Relaxed structures from a DFT study of an N vacancy near the interface of Al2O3 on Al0.25Ga0.75N(0001)

They can include metastable forms and reference structures, such as a clean host or a free molecule. Learned potentials proposed many of the starting structures, and made any amorphous part.

A periodic cell (Al71Ga56H4N74O79, charge -1), relaxed in HSE06:
284
Lattice="11.4785 0 0 -0.4415 11.47 0 -0.3357 -0.4538 23.5157" pbc="T T T"
N 3.493 0.886 0.01
N 5.576 3.183 0.04
N 8.729 2.401 0.148
N 2.528 4.001 0.114
N 10.951 4.797 0.112
N 7.844 5.5 0.068
N 0.801 10.09 0.062
N 0.36 1.682 0.199
N 4.709 6.296 0.206
N 6.922 8.594 0.182
N 3.947 9.331 0.249
N 6.539 0.165 0.313
N 1.736 7.085 0.285
N 10.042 7.846 0.327
N 9.118 10.92 0.324
Al 5.176 1.46 0.722
Ga 2.186 2.182 0.722
Ga 7.353 3.722 0.682
Ga 10.482 3.008 0.751
Ga 4.317 4.469 0.764
Ga 1.223 5.257 0.807
Ga 9.574 6.002 0.81
Ga 6.537 6.766 0.782
Ga 2.567 10.626 0.758
Ga 10.96 11.341 0.809
Al 8.289 0.721 0.874
Al 3.487 7.578 0.853
Ga 0.357 8.354 0.859
Ga 8.667 9.094 0.9
Al 5.665 9.835 0.857
N 8.255 0.686 2.746
N 5.181 1.399 2.662
N 2.161 2.172 2.692
N 10.528 2.973 2.702
N 7.411 3.734 2.673
N 4.314 4.5 2.718
N 6.524 6.802 2.734
N 3.401 7.568 2.737
N 5.663 9.889 2.738
N 2.557 10.672 2.714
N 1.246 5.306 2.758
N 9.62 6.018 2.761
N 0.4 8.312 2.799
N 8.729 9.092 2.814
N 10.959 11.372 2.75
Al 6.517 0.18 3.318
Al 3.451 0.935 3.33
Ga 8.745 2.479 3.345
Ga 5.647 3.21 3.298
Ga 0.378 1.7 3.361
Ga 2.554 3.975 3.351
Ga 10.958 4.75 3.385
Ga 7.839 5.51 3.355
Ga 4.754 6.29 3.358
Al 1.688 7.046 3.385
Ga 10.075 7.811 3.388
Ga 6.956 8.582 3.408
Ga 3.871 9.373 3.355
Ga 0.821 10.121 3.409
Ga 9.173 10.891 3.392
N 6.555 0.167 5.204
N 3.43 0.905 5.236
N 5.665 3.247 5.239
N 0.338 1.723 5.315
N 8.802 2.481 5.297
N 2.554 3.969 5.298
N 10.943 4.712 5.339
N 7.826 5.558 5.303
N 4.799 6.326 5.312
N 1.679 7.035 5.283
N 10.051 7.845 5.335
N 3.847 9.399 5.303
N 9.192 10.838 5.338
N 6.998 8.565 5.355
N 0.85 10.134 5.352
Ga 5.223 1.446 5.83
Ga 8.307 0.683 5.914
Al 10.525 2.959 5.945
Ga 7.436 3.744 5.901
Ga 4.326 4.511 5.891
Ga 9.62 6.031 5.925
Al 6.538 6.81 5.913
Ga 3.438 7.597 5.936
Ga 0.366 8.332 5.949
Al 8.745 9.089 5.934
Ga 5.641 9.876 5.915
Al 2.574 10.66 5.948
Ga -0.072 -0.078 5.97
Ga 2.129 2.18 5.977
Ga 1.242 5.247 5.968
N 5.292 1.486 7.725
N 10.526 2.908 7.846
N 7.479 3.725 7.843
N 4.273 4.502 7.826
N 6.536 6.809 7.799
N 8.757 9.099 7.827
N -0.043 -0.055 7.918
N 8.328 0.71 7.864
N 2.108 2.19 7.949
N 1.276 5.21 7.94
N 9.639 6.02 7.861
N 3.439 7.648 7.889
N 0.368 8.32 7.893
N 5.59 9.883 7.86
N 2.595 10.661 7.852
Al 8.773 2.458 8.447
Ga 5.666 3.262 8.396
Ga 4.755 6.302 8.426
Ga 6.96 8.622 8.441
Ga 6.542 0.204 8.472
Al 2.591 3.926 8.53
Ga 10.924 4.716 8.51
Ga 7.858 5.535 8.467
Ga 1.689 7.042 8.526
Ga 10.07 7.801 8.507
Al 3.852 9.419 8.502
Ga 0.836 10.112 8.542
Ga 9.213 10.887 8.505
Ga 3.59 0.978 8.591
Al 0.354 1.684 8.561
N 8.754 2.486 10.324
N 5.615 3.309 10.327
N 4.737 6.286 10.345
N 6.485 0.207 10.43
N 2.646 3.872 10.427
N 7.806 5.543 10.413
N 6.907 8.693 10.373
N 3.791 9.498 10.407
N 9.19 10.87 10.447
N 0.196 1.671 10.477
N 10.87 4.698 10.474
N 1.687 6.994 10.497
N 10.039 7.752 10.452
N 0.797 10.012 10.502
Ga 4.991 1.502 10.736
Ga 7.388 3.716 10.902
Ga 1.257 5.122 10.901
Ga 8.27 0.703 11.043
Al 10.427 2.94 11.041
Al 4.349 4.531 10.977
Ga 6.483 6.858 10.954
Ga 3.472 7.631 10.979
Ga 8.723 9.102 10.996
Al 5.574 9.938 10.979
Ga 0.321 8.221 11.136
Ga -0.089 -0.18 11.18
Ga 2.033 1.887 11.217
Ga 9.534 6 11.163
Al 2.405 10.679 11.219
H 8.351 0.755 12.583
O 4.658 2 12.732
O 7.312 3.358 12.734
O 4.718 4.748 12.745
O 1.107 5.005 12.731
O 6.608 7.327 12.724
O 5.366 9.889 12.728
O 3.882 7.483 12.778
O 9.065 8.959 12.823
O 10.363 3 12.873
O 9.007 6.107 13.009
O -0.246 10.735 13.005
O 2.594 10.681 12.999
O 1.783 2.468 13.108
O 0.22 7.883 13.054
Al 5.654 3.326 13.565
Al 8.164 7.64 13.551
Al 8.725 2.843 13.742
Al 0.463 3.587 13.697
Al 5.338 8.273 13.685
Al 3.988 6.03 13.784
Al 0.817 6.381 13.784
Al 4.199 10.699 13.823
Al 3.295 2.144 13.939
Al 10.575 9.209 13.934
Al 1.135 11.154 14.22
O 8.683 1.274 14.634
O -0.379 5.374 14.624
O 2.4 6.168 14.645
O 5.525 0.411 14.792
O 4.152 3.477 14.829
Al 9.317 5.698 14.791
O 6.971 8.541 14.753
O 5.102 6.756 14.912
O 4.291 9.29 14.878
O 3.075 0.703 15.01
O 9.574 7.59 15
O 0.427 0.777 15.114
O 6.683 2.895 15.053
O 9.007 3.95 15.05
O 0.734 9.64 15.139
O 9.47 10.188 15.122
Al 10.154 0.441 15.277
Al 7.03 1.08 15.419
O 0.767 3.361 15.442
O 7.519 5.843 15.551
Al 8 9.53 15.835
Al 6.501 7.226 16.002
Al 7.483 4.122 16.166
Al 4.485 0.755 16.33
Al -0.142 4.74 16.354
Al 2.347 6.336 16.414
O 7.251 10.996 16.396
Al 0.522 1.929 16.575
Al 4.339 3.838 16.564
Al 4.027 9.018 16.555
O 2.509 8.091 16.731
O 10.284 1.278 16.803
O 9.738 5.688 16.847
Al 0.979 9.098 16.779
O 0.741 6.126 16.899
Al 9.628 7.469 16.907
O 6.134 1.326 17.017
O 7.976 8.174 16.991
O 3.802 2.258 17.146
O 5.914 4.392 17.219
O 5.303 7.932 17.224
O 3.264 5.099 17.279
O 10.799 8.762 17.313
O 3.938 10.655 17.288
O -0.241 3.41 17.588
O 8.466 3.698 17.67
Al 7.144 0.278 17.913
O 1.483 1.337 18.029
Al 9.586 2.383 17.967
O 1.557 9.801 18.366
Al 9.065 5.238 18.564
O 8.461 1.092 18.652
Al 3.252 2.233 18.821
O 9.716 7.119 18.883
Al 5.058 7.577 18.944
Al 5.877 4.535 19.034
Al 10.265 9.192 18.985
Al 1.505 -0.09 19.108
O 5.886 10.698 19.078
O 2.093 3.592 19.227
Al 2.917 5.216 19.237
O 8.671 10.012 19.22
Al 4.067 10.565 19.199
O -0.648 10.912 19.192
Al 0.258 3.348 19.349
O 4.641 5.912 19.295
O 3.732 8.726 19.259
O 1.679 6.56 19.367
O 3.386 0.52 19.471
O 10.521 2.056 19.502
O 4.78 3.191 19.538
O 10.623 4.838 19.525
Al 1.936 8.362 19.528
Al 9.824 0.379 19.561
O 7.509 5.116 19.576
Al -0.192 6.57 19.698
Al 7.092 9.604 19.723
O 6.48 8.012 19.81
O 0.115 8.425 19.962
O 1.575 -0.35 21.022
O 6.706 2.006 21.227
O 0.534 3.517 21.224
O 3.037 5.038 21.174
O 3.974 10.525 21.184
O 9.269 0.518 21.29
O 2.042 8.585 21.346
O 3.395 2.199 21.425
Al 5.217 2.858 21.421
O 5.78 4.68 21.434
Al 3.176 0.371 21.544
O 8.921 3.768 21.479
Al 7.575 5.043 21.517
O 10.814 6.29 21.466
O 7.221 9.671 21.494
O 8.01 6.84 21.604
O 4.812 7.554 21.596
O 10.012 9.191 21.621
Al 0.468 9.513 21.629
Al 2.231 3.554 21.745
Al 10.581 4.466 21.707
Al 8.325 2.037 21.77
Al 6.615 7.988 21.754
Al 4.457 5.811 21.857
Al 3.663 8.92 21.901
Al 9.62 7.455 22.017
Al 8.736 10.387 22.022
H 0.017 1.206 22.695
H 6.232 -0.311 22.805
H 1.369 6.656 22.782

A periodic cell (Al71Ga56H4N74O79, charge -2, net moment 1 μB), relaxed in HSE06:
284
Lattice="11.4785 0 0 -0.4415 11.47 0 -0.3357 -0.4538 23.5157" pbc="T T T"
N 3.491 0.884 0.004
N 5.575 3.18 0.031
N 8.726 2.398 0.144
N 2.527 3.999 0.109
N 10.95 4.797 0.104
N 7.844 5.497 0.064
N 0.798 10.089 0.053
N 0.357 1.681 0.188
N 4.711 6.293 0.191
N 6.922 8.591 0.177
N 3.947 9.33 0.241
N 6.538 0.162 0.303
N 1.737 7.082 0.272
N 10.041 7.843 0.321
N 9.113 10.918 0.316
Al 5.175 1.456 0.717
Ga 2.183 2.179 0.717
Ga 10.481 3.007 0.745
Ga 7.351 3.718 0.681
Ga 4.317 4.467 0.757
Ga 1.222 5.254 0.801
Ga 9.574 5.999 0.807
Ga 6.536 6.763 0.777
Al 3.488 7.573 0.841
Ga 0.357 8.35 0.85
Ga 2.566 10.622 0.751
Ga 10.955 11.339 0.799
Al 8.287 0.717 0.871
Ga 8.667 9.09 0.896
Al 5.666 9.833 0.85
N 8.253 0.678 2.741
N 5.18 1.389 2.651
N 2.159 2.165 2.682
N 10.524 2.967 2.692
N 7.406 3.724 2.668
N 4.317 4.489 2.707
N 1.245 5.299 2.748
N 6.525 6.792 2.726
N 3.402 7.554 2.723
N 5.667 9.881 2.727
N 2.557 10.662 2.702
N 10.955 11.365 2.735
N 9.618 6.009 2.756
N 0.4 8.3 2.785
N 8.73 9.083 2.806
Al 6.515 0.172 3.319
Al 3.45 0.925 3.323
Ga 8.742 2.472 3.344
Ga 5.644 3.196 3.302
Ga 2.556 3.969 3.345
Ga 3.874 9.36 3.341
Ga 0.374 1.692 3.352
Ga 10.958 4.743 3.382
Ga 7.837 5.498 3.357
Ga 4.755 6.277 3.356
Al 1.689 7.038 3.379
Ga 10.076 7.801 3.387
Ga 6.958 8.571 3.405
Ga 0.817 10.111 3.394
Ga 9.173 10.883 3.389
N 6.553 0.153 5.2
N 3.425 0.888 5.22
N 5.66 3.22 5.24
N 0.33 1.712 5.296
N 8.798 2.471 5.29
N 2.557 3.963 5.283
N 10.943 4.701 5.332
N 7.825 5.536 5.301
N 4.803 6.304 5.305
N 1.679 7.024 5.272
N 10.053 7.829 5.329
N 7.003 8.545 5.345
N 3.856 9.375 5.278
N 0.843 10.118 5.327
N 9.194 10.823 5.328
Ga 8.308 0.67 5.911
Ga 5.21 1.42 5.853
Al 10.523 2.948 5.941
Ga 7.424 3.722 5.915
Ga 4.329 4.489 5.901
Ga 9.618 6.016 5.929
Al 6.54 6.791 5.914
Ga 3.443 7.578 5.931
Al 8.749 9.074 5.932
Ga 5.645 9.857 5.91
Al 2.574 10.63 5.919
Ga -0.067 -0.09 5.964
Ga 2.123 2.171 5.963
Ga 1.245 5.236 5.966
Ga 0.369 8.322 5.95
N 5.261 1.435 7.748
N 8.339 0.695 7.849
N 10.517 2.902 7.835
N 4.279 4.468 7.832
N 6.542 6.783 7.794
N 8.767 9.082 7.82
N 5.605 9.852 7.844
N 2.597 10.586 7.789
N -0.029 -0.065 7.905
N 2.087 2.194 7.906
N 7.456 3.693 7.854
N 1.276 5.204 7.931
N 9.632 6.004 7.863
N 3.451 7.612 7.875
N 0.371 8.309 7.891
Al 8.77 2.442 8.448
Ga 5.641 3.193 8.44
Ga 4.762 6.271 8.429
Ga 6.971 8.597 8.442
Ga 6.553 0.176 8.474
Al 2.585 3.908 8.524
Ga 10.926 4.704 8.506
Ga 7.852 5.503 8.476
Ga 1.699 7.034 8.524
Ga 10.079 7.787 8.51
Al 3.866 9.388 8.491
Ga 0.863 10.105 8.546
Ga 9.229 10.874 8.496
Ga 3.526 0.901 8.612
Al 0.357 1.681 8.553
N 8.759 2.479 10.323
N 4.753 6.243 10.343
N 6.599 0.14 10.402
N 5.576 3.186 10.37
N 2.636 3.886 10.421
N 7.805 5.5 10.421
N 6.943 8.648 10.372
N 3.843 9.445 10.386
N 9.255 10.847 10.433
N 0.189 1.689 10.46
N 10.877 4.7 10.468
N 1.702 7.001 10.491
N 10.077 7.75 10.457
N 0.895 10.059 10.505
Ga 4.988 1.306 10.895
Ga 7.358 3.662 10.909
Ga 1.259 5.139 10.899
Ga 8.335 0.673 11.027
Al 10.43 2.945 11.033
Al 4.355 4.484 10.982
Ga 6.492 6.824 10.962
Ga 3.497 7.611 10.982
Ga 8.751 9.093 10.985
Al 5.606 9.908 10.963
Ga 0.373 8.268 11.13
Ga -0.022 -0.164 11.159
Ga 2.05 1.923 11.209
Ga 9.54 5.994 11.157
Al 2.557 10.834 11.191
H 8.448 0.765 12.568
O 4.75 4.774 12.731
O 1.088 5.055 12.731
O 6.612 7.302 12.734
O 5.398 9.842 12.718
O 7.322 3.37 12.762
O 3.872 7.434 12.791
O 9.067 8.97 12.822
O 4.662 2.091 12.907
O 10.366 3.03 12.872
O 9.016 6.117 13.008
O 2.595 10.718 13.026
O -0.242 10.765 12.997
O 1.776 2.544 13.126
O 0.223 7.926 13.061
Al 8.166 7.65 13.547
Al 5.664 3.395 13.598
Al 8.747 2.856 13.731
Al 0.457 3.631 13.7
Al 5.321 8.235 13.677
Al 3.969 5.979 13.825
Al 0.805 6.421 13.789
Al 4.23 10.691 13.77
Al 10.585 9.26 13.905
Al 3.268 2.266 14.006
Al 1.592 -0.264 14.203
O 8.653 1.301 14.645
O -0.385 5.404 14.641
O 2.369 6.195 14.675
O 5.51 0.379 14.809
Al 9.304 5.706 14.789
O 6.965 8.537 14.755
O 4.078 3.693 14.866
O 5.09 6.747 14.929
O 4.281 9.284 14.855
O 9.551 7.589 15.012
O 0.398 0.81 15.091
O 3.029 0.82 15.068
O 6.62 2.927 15.105
O 8.992 3.957 15.056
O 0.737 9.697 15.148
O 9.462 10.202 15.111
Al 10.133 0.457 15.27
Al 6.997 1.098 15.418
O 0.751 3.389 15.452
O 7.511 5.848 15.564
Al 7.995 9.534 15.825
Al 6.49 7.232 16.002
Al 7.471 4.136 16.186
Al 4.457 0.772 16.32
Al -0.156 4.753 16.365
Al 2.318 6.358 16.438
O 7.253 11.003 16.393
Al 4.015 9.029 16.529
Al 0.515 1.938 16.558
Al 4.337 3.908 16.598
O 2.489 8.113 16.74
O 10.277 1.28 16.805
Al 0.972 9.139 16.777
O 9.724 5.695 16.864
Al 9.618 7.479 16.902
O 6.116 1.321 17.025
O 0.724 6.123 16.952
O 7.969 8.192 17.002
O 3.818 2.309 17.151
O 5.288 7.947 17.223
O 5.914 4.44 17.262
O 3.255 5.153 17.332
O 10.797 8.769 17.31
O 3.917 10.662 17.279
O -0.258 3.415 17.594
O 8.458 3.702 17.682
Al 7.14 0.278 17.904
O 1.477 1.353 18.022
Al 9.58 2.387 17.967
O 1.553 9.822 18.373
Al 9.063 5.244 18.571
O 8.452 1.095 18.653
Al 3.259 2.252 18.818
O 9.714 7.134 18.894
Al 5.048 7.588 18.94
Al 10.258 9.195 18.982
Al 1.496 -0.071 19.106
Al 5.877 4.554 19.073
O 5.878 10.697 19.068
O 2.09 3.601 19.234
Al 2.908 5.234 19.248
O 8.667 10.018 19.225
Al 4.056 10.574 19.181
O -0.654 10.919 19.188
Al 0.255 3.347 19.346
O 4.637 5.931 19.338
O 3.725 8.736 19.266
O 1.676 6.576 19.388
O 3.383 0.536 19.464
O 10.514 2.058 19.505
O 10.621 4.843 19.534
Al 1.931 8.379 19.526
Al 9.816 0.382 19.557
O 4.778 3.201 19.554
O 7.518 5.125 19.593
Al -0.191 6.579 19.693
Al 7.085 9.605 19.713
O 6.476 8.013 19.805
O 0.112 8.439 19.962
O 1.568 -0.336 21.018
O 6.706 2.006 21.224
O 0.531 3.512 21.223
O 3.029 5.042 21.181
O 3.97 10.537 21.177
O 9.266 0.519 21.287
O 2.04 8.601 21.345
O 3.392 2.201 21.427
Al 5.216 2.856 21.427
O 5.784 4.682 21.428
Al 3.173 0.376 21.54
O 8.921 3.767 21.48
Al 7.58 5.046 21.525
O 10.817 6.296 21.464
O 7.211 9.676 21.487
O 8.009 6.845 21.605
O 4.812 7.565 21.597
O 10.005 9.194 21.617
Al 0.463 9.521 21.623
Al 2.228 3.554 21.742
Al 10.581 4.471 21.697
Al 8.324 2.038 21.767
Al 4.458 5.818 21.838
Al 6.613 7.991 21.75
Al 3.663 8.931 21.892
Al 9.62 7.458 22.012
Al 8.728 10.387 22.015
H 0.016 1.206 22.685
H 6.231 -0.313 22.796
H 1.368 6.65 22.769

A periodic cell (Al71Ga56H4N74O79, charge -3), relaxed in HSE06:
284
Lattice="11.4785 0 0 -0.4415 11.47 0 -0.3357 -0.4538 23.5157" pbc="T T T"
N 3.49 0.886 0
N 5.577 3.179 0.025
N 0.795 10.091 0.044
N 8.725 2.398 0.14
N 2.526 3.998 0.106
N 10.951 4.798 0.095
N 7.845 5.496 0.059
N 0.357 1.681 0.179
N 4.715 6.292 0.175
N 6.924 8.592 0.169
N 3.948 9.333 0.232
N 6.537 0.162 0.295
N 1.739 7.08 0.259
N 10.042 7.843 0.311
N 9.109 10.918 0.306
Al 5.175 1.455 0.715
Ga 2.183 2.178 0.716
Ga 10.481 3.008 0.739
Ga 7.35 3.717 0.682
Ga 2.565 10.622 0.744
Ga 4.319 4.468 0.75
Ga 1.222 5.253 0.797
Ga 9.576 5.999 0.803
Ga 6.536 6.762 0.771
Al 3.491 7.57 0.828
Ga 0.359 8.347 0.838
Al 5.667 9.832 0.843
Ga 10.952 11.339 0.791
Al 8.285 0.717 0.869
Ga 8.668 9.089 0.89
N 5.181 1.379 2.644
N 8.253 0.67 2.736
N 2.161 2.156 2.676
N 10.525 2.96 2.684
N 7.405 3.714 2.664
N 4.321 4.478 2.698
N 1.247 5.289 2.741
N 9.619 5.999 2.749
N 6.528 6.781 2.718
N 3.406 7.54 2.707
N 5.673 9.872 2.717
N 2.558 10.651 2.691
N 10.955 11.357 2.722
N 0.402 8.288 2.77
N 8.734 9.073 2.797
Al 6.514 0.162 3.321
Al 3.452 0.914 3.322
Ga 0.376 1.683 3.348
Ga 8.744 2.464 3.345
Ga 5.644 3.181 3.309
Ga 2.56 3.96 3.344
Ga 3.88 9.345 3.328
Ga 10.96 4.733 3.381
Ga 7.838 5.486 3.358
Ga 4.758 6.263 3.354
Al 1.693 7.028 3.373
Ga 10.08 7.79 3.384
Ga 6.961 8.56 3.401
Ga 0.815 10.099 3.382
Ga 9.175 10.873 3.386
N 6.552 0.136 5.199
N 3.425 0.866 5.211
N 5.66 3.19 5.244
N 0.33 1.696 5.284
N 8.8 2.457 5.285
N 2.564 3.948 5.276
N 10.948 4.685 5.326
N 7.828 5.512 5.299
N 4.809 6.278 5.298
N 1.683 7.008 5.262
N 10.057 7.809 5.323
N 7.011 8.522 5.335
N 3.867 9.348 5.253
N 0.839 10.097 5.304
N 9.198 10.804 5.319
Ga 8.312 0.651 5.907
Ga 5.201 1.39 5.881
Al 10.527 2.931 5.94
Ga 7.42 3.697 5.928
Ga 4.335 4.463 5.912
Ga 9.621 5.997 5.932
Al 6.544 6.769 5.915
Ga 3.449 7.557 5.928
Al 8.754 9.054 5.93
Ga 5.649 9.834 5.908
Al 2.577 10.595 5.898
Ga -0.06 -0.107 5.96
Ga 2.127 2.153 5.967
Ga 1.252 5.22 5.968
Ga 0.375 8.307 5.951
N 2.596 10.5 7.736
N 8.353 0.673 7.833
N 5.241 1.381 7.775
N 10.521 2.886 7.828
N 4.292 4.429 7.84
N 6.551 6.752 7.789
N 8.776 9.057 7.813
N 5.616 9.814 7.831
N -0.014 -0.084 7.894
N 2.082 2.185 7.889
N 7.448 3.657 7.865
N 1.283 5.188 7.927
N 9.634 5.98 7.864
N 3.465 7.568 7.862
N 0.374 8.285 7.888
Al 8.78 2.414 8.445
Ga 4.772 6.235 8.436
Ga 6.98 8.566 8.445
Ga 6.564 0.14 8.477
Al 0.371 1.665 8.549
Ga 5.627 3.125 8.48
Al 2.591 3.884 8.527
Ga 10.937 4.684 8.507
Ga 7.853 5.471 8.48
Ga 1.71 7.018 8.525
Ga 10.088 7.765 8.513
Al 3.874 9.346 8.488
Ga 0.887 10.086 8.547
Ga 9.245 10.852 8.487
Ga 3.48 0.803 8.674
N 8.785 2.452 10.317
N 4.773 6.2 10.342
N 6.69 0.063 10.373
N 5.574 3.101 10.415
N 2.648 3.897 10.425
N 7.818 5.46 10.426
N 6.973 8.594 10.371
N 3.882 9.375 10.373
N 9.306 10.816 10.417
N 0.211 1.686 10.452
N 10.892 4.688 10.468
N 1.712 6.997 10.487
N 10.103 7.733 10.459
N 0.946 10.069 10.504
Ga 7.367 3.613 10.89
Ga 1.272 5.145 10.905
Ga 8.385 0.631 11.01
Al 10.453 2.931 11.024
Al 4.381 4.446 10.999
Ga 6.501 6.784 10.975
Ga 3.516 7.567 11.007
Ga 8.772 9.074 10.973
Al 5.629 9.864 10.954
Ga 0.024 -0.164 11.14
Ga 5.037 1.149 11.092
Ga 0.405 8.287 11.124
Ga 2.103 1.945 11.209
Ga 9.552 5.98 11.155
Al 2.658 10.914 11.162
H 8.524 0.745 12.553
O 4.834 4.791 12.726
O 1.081 5.11 12.74
O 6.601 7.259 12.749
O 5.411 9.751 12.707
O 7.377 3.352 12.758
O 3.837 7.322 12.823
O 9.055 8.974 12.82
O 10.386 3.052 12.871
O 9.021 6.126 13.009
O 2.566 10.727 13.046
O -0.254 10.792 12.989
O 4.648 2.2 13.1
O 1.769 2.619 13.14
O 0.214 7.967 13.065
Al 8.147 7.657 13.543
Al 5.747 3.449 13.561
Al 8.794 2.867 13.725
Al 0.455 3.683 13.706
Al 5.265 8.165 13.673
Al 4.244 10.684 13.687
Al 0.798 6.472 13.8
Al 3.938 5.846 13.927
Al 10.577 9.298 13.88
Al 3.226 2.414 14.083
Al 1.595 -0.223 14.182
O 8.627 1.331 14.652
O -0.391 5.435 14.66
O 2.313 6.258 14.732
O 5.496 0.347 14.797
Al 9.293 5.724 14.789
O 6.953 8.528 14.759
O 4.251 9.279 14.821
O 3.91 4 14.896
O 5.069 6.732 14.963
O 9.535 7.597 15.023
O 0.37 0.843 15.065
O 2.987 0.935 15.107
O 6.546 2.985 15.133
O 8.979 3.969 15.059
O 9.446 10.216 15.099
O 0.731 9.755 15.161
Al 10.113 0.47 15.265
Al 6.961 1.115 15.397
O 0.741 3.42 15.463
O 7.505 5.863 15.566
Al 7.979 9.538 15.813
Al 6.472 7.241 16.004
Al 7.455 4.163 16.195
Al 4.433 0.797 16.284
Al -0.172 4.772 16.378
O 7.248 11.014 16.38
Al 0.507 1.952 16.537
Al 2.269 6.398 16.483
Al 3.996 9.048 16.495
Al 4.318 4.019 16.611
O 10.271 1.284 16.806
O 2.46 8.15 16.772
Al 0.961 9.196 16.782
O 9.703 5.709 16.876
Al 9.606 7.497 16.901
O 6.097 1.328 17.008
O 0.69 6.123 17.034
O 7.961 8.215 17.015
O 3.835 2.389 17.119
O 5.27 7.977 17.223
O 5.905 4.508 17.288
O 10.791 8.789 17.313
O 3.895 10.682 17.258
O 3.241 5.231 17.394
O -0.281 3.423 17.594
O 8.441 3.711 17.687
Al 7.129 0.289 17.883
O 1.477 1.381 18.009
Al 9.57 2.398 17.96
O 1.548 9.861 18.386
O 8.438 1.105 18.645
Al 9.055 5.255 18.575
Al 3.258 2.282 18.781
O 9.711 7.153 18.903
Al 5.036 7.61 18.935
Al 10.251 9.209 18.983
Al 1.489 -0.037 19.107
Al 5.871 4.58 19.099
O 5.867 10.71 19.051
O 2.085 3.618 19.233
O 8.661 10.034 19.232
Al 4.04 10.597 19.154
O -0.661 10.939 19.186
Al 0.249 3.355 19.338
Al 2.898 5.259 19.269
O 3.719 8.759 19.276
O 3.381 0.569 19.447
O 4.636 5.958 19.388
O 1.677 6.602 19.419
Al 9.803 0.393 19.55
O 10.502 2.068 19.503
O 10.615 4.852 19.539
Al 1.926 8.406 19.523
O 4.773 3.217 19.555
O 7.521 5.138 19.604
Al -0.188 6.592 19.678
Al 7.073 9.62 19.701
O 6.471 8.026 19.798
O 0.11 8.461 19.959
O 1.563 -0.31 21.016
O 6.705 2.013 21.218
O 0.529 3.514 21.218
O 3.02 5.049 21.189
O 3.966 10.56 21.168
O 9.26 0.527 21.283
O 2.037 8.63 21.342
O 3.395 2.21 21.435
Al 5.213 2.859 21.424
O 5.787 4.685 21.422
Al 3.172 0.392 21.538
O 8.921 3.772 21.479
Al 7.583 5.052 21.529
O 10.821 6.307 21.457
O 7.199 9.689 21.478
O 8.007 6.854 21.602
O 4.812 7.583 21.599
O 9.998 9.203 21.61
Al 0.46 9.538 21.615
Al 2.225 3.556 21.741
Al 10.582 4.479 21.685
Al 6.611 8.001 21.743
Al 8.322 2.044 21.765
Al 4.46 5.83 21.816
Al 3.663 8.951 21.881
Al 9.621 7.465 22.003
Al 8.719 10.394 22.006
H 0.018 1.208 22.676
H 6.232 -0.311 22.788
H 1.367 6.644 22.757
